Relaxed structures from a DFT study of S at the Σ3 (112)[1-10] symmetric tilt grain boundary in fcc Ir

They can include metastable forms and reference structures, such as a clean host or a free molecule. Learned potentials proposed many of the starting structures, and made any amorphous part.

A bicrystal and its third vector (Ir127S), relaxed in r2SCAN:
128
Lattice="5.4376 6.6597 -0.0084 -5.4376 6.6597 -0.0039 -0.0105 -0.0235 25.5943" pbc="T T T"
Ir -0.679 1.605 0.546
Ir -3.401 8.266 0.535
Ir -0.68 8.265 0.539
Ir 2.037 8.263 0.537
Ir -4.755 6.096 1.387
Ir -2.04 6.1 1.388
Ir 0.675 6.094 1.377
Ir 3.398 6.098 1.377
Ir -0.684 3.861 2.016
Ir 2.037 3.861 2.003
Ir -0.679 10.52 2.005
Ir 2.04 10.521 2.002
Ir 0.678 1.664 2.839
Ir -2.041 8.322 2.835
Ir 0.679 8.323 2.839
Ir 3.397 8.316 2.84
Ir -3.401 6.097 3.72
Ir -0.678 6.096 3.718
Ir 2.04 6.097 3.694
Ir 4.754 6.097 3.701
Ir -2.041 3.875 4.398
Ir 0.679 3.878 4.389
Ir -2.041 10.538 4.393
Ir 0.676 10.537 4.386
Ir -0.682 1.669 5.228
Ir -3.4 8.333 5.21
Ir -0.683 8.331 5.213
Ir 2.038 8.329 5.218
Ir -4.752 6.113 6.034
Ir 0.671 6.114 6.027
Ir 3.399 6.116 6.046
Ir -2.039 6.12 6.054
Ir 2.043 3.882 6.737
Ir -0.688 10.542 6.74
Ir 2.036 10.541 6.742
Ir -0.678 3.881 6.756
Ir 0.676 1.664 7.573
Ir -2.039 8.314 7.573
Ir 0.677 8.326 7.568
Ir 3.397 8.314 7.585
Ir -3.403 6.113 8.39
Ir -0.662 6.117 8.409
Ir 2.046 6.098 8.372
Ir 4.748 6.106 8.394
Ir -2.038 3.901 9.09
Ir 0.7 3.909 9.083
Ir -2.042 10.552 9.077
Ir 0.653 10.584 9.083
Ir -0.669 1.686 9.923
Ir -3.403 8.308 9.932
Ir -0.683 8.328 9.946
Ir 2.011 8.389 9.903
Ir -4.765 6.129 10.773
Ir -2.033 6.126 10.792
Ir 0.782 6.148 10.826
Ir 2.014 3.82 11.407
Ir -0.688 3.897 11.409
Ir -0.687 10.54 11.396
Ir 2.027 10.575 11.399
S 3.078 6.277 11.492
Ir 0.653 1.7 12.248
Ir -2.052 8.369 12.25
Ir 0.649 8.422 12.267
Ir 3.371 8.428 12.266
Ir 0.649 11.675 13.33
Ir -2.056 5.014 13.352
Ir 0.651 4.991 13.353
Ir 3.36 4.987 13.38
Ir -3.42 7.183 14.165
Ir -0.701 7.182 14.17
Ir 1.999 7.198 14.191
Ir 4.742 7.188 14.179
Ir 0.66 2.749 14.817
Ir -2.061 2.756 14.831
Ir -2.061 9.402 14.83
Ir 0.655 9.423 14.818
Ir 2.011 4.947 15.674
Ir -3.422 4.958 15.654
Ir -0.702 4.955 15.66
Ir -0.702 11.611 15.657
Ir -4.78 7.174 16.501
Ir -2.06 7.171 16.504
Ir 0.659 7.178 16.506
Ir 3.378 7.179 16.504
Ir -0.701 2.737 17.211
Ir 2.019 2.733 17.205
Ir -0.703 9.396 17.202
Ir 2.017 9.399 17.2
Ir -2.06 4.947 18.033
Ir 0.657 4.948 18.028
Ir 3.378 4.949 18.035
Ir 0.658 11.606 18.027
Ir -3.421 7.163 18.838
Ir -0.702 7.164 18.844
Ir 2.016 7.164 18.847
Ir 4.737 7.164 18.843
Ir -2.061 2.738 19.564
Ir 0.658 2.737 19.556
Ir -2.061 9.396 19.557
Ir 0.658 9.397 19.554
Ir -3.42 4.952 20.385
Ir -0.704 4.953 20.384
Ir 2.017 4.954 20.378
Ir -0.701 11.613 20.378
Ir -4.78 7.164 21.197
Ir -2.062 7.164 21.202
Ir 0.657 7.165 21.201
Ir 3.377 7.164 21.199
Ir -0.702 2.721 21.902
Ir 2.017 2.721 21.893
Ir -0.701 9.38 21.894
Ir 2.018 9.38 21.893
Ir -2.062 4.948 22.762
Ir 0.657 4.948 22.751
Ir 3.376 4.949 22.756
Ir 0.657 11.607 22.751
Ir -3.42 7.146 23.581
Ir -0.704 7.145 23.585
Ir 2.017 7.145 23.584
Ir 4.736 7.144 23.584
Ir -2.061 2.722 24.227
Ir 0.658 2.723 24.218
Ir -2.061 9.381 24.219
Ir 0.657 9.383 24.219
Ir -3.421 4.889 25.062
Ir -0.702 4.888 25.062
Ir 2.017 4.888 25.053
Ir -0.702 11.548 25.054
